Relaxed point defects in Ba2PCuO5 (Pbcm)

Each is one defect in a periodic cell, named by the atoms that it adds and removes. Nearby atoms may have rearranged, and its site needn't be the most stable one. Unless it was free, the lattice is the bulk crystal's, which may come from another functional.

P in place of one O atom (Ba16Cu8O39P9, charge -3), loosely relaxed in r2SCAN:
72
Lattice="7.1026 -7.2712 0 -7.1026 -7.2712 0 0 0 -11.7591" pbc="T T T"
P -0.99 -9.086 -11.757
Ba -2.476 -5.336 -11.572
O 1.944 -11.581 -11.501
O -1.89 -7.882 -11.452
O 5.07 -7.938 -11.5
Ba 4.491 -5.404 -11.538
O 1.921 -4.211 -11.455
Ba 2.521 -9.052 -11.372
O -0.131 -9.387 -10.52
O 0.15 -5.732 -10.546
O -0.703 -2.551 -10.521
P -6.137 -6.885 -10.194
Cu -4.213 -6.959 -9.117
O -1.985 -12.129 -8.967
Ba 0.57 -11.353 -8.819
Cu -2.923 -10.588 -8.83
O 3.224 -9.617 -8.793
Ba 5.471 -7.78 -8.8
Cu 2.505 -6.673 -8.785
Ba 0.945 -3.734 -8.843
O -3.974 -9.111 -8.702
Ba -0.911 -7.521 -8.737
O -2.72 -5.762 -8.703
Cu -3.252 -4.018 -8.743
O 0.068 -5.652 -7.07
O -0.228 -2.087 -7.14
O 0.014 -13.207 -6.953
O -0.137 -9.448 -6.994
O 1.846 -11.633 -6.272
O 1.913 -4.241 -6.164
Ba 2.569 -9.113 -6.118
O -1.879 -7.925 -6.085
O 5.103 -7.935 -6.084
Ba 4.491 -5.387 -6.11
Ba -4.452 -9.043 -6.031
Ba -2.644 -5.468 -5.885
P 0.999 -5.447 -5.869
P -1.053 -1.858 -5.867
P 0.971 -12.817 -5.835
P -1.002 -9.145 -5.762
O 1.921 -6.637 -5.561
O -1.961 -3.042 -5.516
O -1.962 -10.288 -5.39
O -5.158 -6.673 -5.436
O -0.073 -1.646 -4.706
O 0.122 -12.498 -4.584
O -0.064 -8.918 -4.566
O 0.112 -5.232 -4.628
O 3.122 -8.691 -3.152
Cu 3.306 -10.559 -3.057
O -3.064 -5.056 -3.139
Cu -3.761 -10.603 -3.012
Cu -3.387 -6.919 -2.962
Cu 3.848 -6.947 -3.039
O 4.067 -5.087 -2.993
Ba -0.862 -3.524 -2.977
O -4.068 -8.749 -2.928
Ba -6.387 -7.224 -2.947
Ba 0.92 -7.143 -2.939
Ba -0.768 -10.856 -2.831
O -0.036 -8.846 -1.181
O 0.086 -5.184 -1.203
O -0.1 -1.698 -1.083
O 0.043 -12.72 -0.977
O -4.747 -6.43 -0.99
O -2.243 -2.915 -0.707
O -1.92 -10.252 -0.379
O 1.974 -6.582 -0.397
P 1.313 -12.942 -0.102
Ba -4.439 -8.977 -0.064
P -1.228 -1.944 -0.062
P 1.031 -5.432 -0.009

P in place of one O atom (Ba16Cu8O39P9, charge -2, atomic moments summing to 0.8 μB), loosely relaxed in r2SCAN:
72
Lattice="7.1026 -7.2712 0 -7.1026 -7.2712 0 0 0 -11.7591" pbc="T T T"
P -0.995 -9.074 -11.748
Ba -2.451 -5.336 -11.673
Ba 4.445 -5.387 -11.598
O 1.976 -11.601 -11.47
O 5.117 -7.893 -11.48
O 1.917 -4.193 -11.452
Ba 2.535 -9.033 -11.359
O -1.913 -7.884 -11.435
O -0.139 -9.379 -10.51
O 0.127 -5.697 -10.544
O -0.643 -2.488 -10.501
P -6.037 -6.905 -10.169
Cu -4.167 -7.286 -9.073
O -2.006 -12.15 -9.012
Ba 0.524 -11.328 -8.799
Cu -2.901 -10.607 -8.828
O 3.297 -9.641 -8.797
Ba 5.458 -7.756 -8.774
Cu 2.496 -6.685 -8.81
O -2.933 -5.857 -8.813
Cu -3.302 -4.076 -8.803
Ba 0.976 -3.729 -8.834
Ba -0.866 -7.482 -8.737
O -3.91 -9.123 -8.574
O 0.038 -5.612 -7.081
O -0.223 -2.069 -7.14
O 0.001 -13.206 -6.965
O -0.155 -9.43 -7.014
O 1.833 -11.628 -6.292
O 1.909 -4.239 -6.166
Ba 2.564 -9.101 -6.126
O -1.884 -7.903 -6.08
O 5.1 -7.93 -6.069
Ba 4.481 -5.398 -6.03
Ba -4.46 -9.061 -5.88
Ba -2.664 -5.457 -5.862
P 0.98 -5.436 -5.879
P -1.049 -1.85 -5.867
P 0.955 -12.807 -5.846
P -1.005 -9.124 -5.77
O 1.891 -6.637 -5.585
O -1.953 -3.039 -5.526
O -1.962 -10.267 -5.388
O -5.174 -6.658 -5.437
O -0.07 -1.64 -4.701
O 0.101 -12.471 -4.602
O -0.057 -8.901 -4.58
O 0.1 -5.22 -4.635
Cu 3.313 -10.579 -3.058
O 3.116 -8.716 -3.14
O -3.069 -5.081 -3.131
Cu -3.736 -10.647 -3.004
O -4.079 -8.785 -2.958
Ba -6.42 -7.184 -2.965
Cu 3.862 -6.987 -3.031
Cu -3.402 -6.948 -2.994
O 4.103 -5.122 -2.989
Ba -0.877 -3.501 -2.973
Ba 0.936 -7.125 -2.939
Ba -0.754 -10.821 -2.837
O -0.04 -8.817 -1.166
O 0.084 -5.161 -1.201
O -0.074 -1.651 -1.081
O -4.758 -6.429 -1.014
O 0.049 -12.71 -0.92
O -2.207 -2.877 -0.673
O -1.917 -10.241 -0.388
O 1.956 -6.571 -0.38
Ba -4.441 -9.022 -0.226
P 1.339 -12.944 -0.097
P 1.022 -5.411 -0.002
P -1.187 -1.902 -0.043
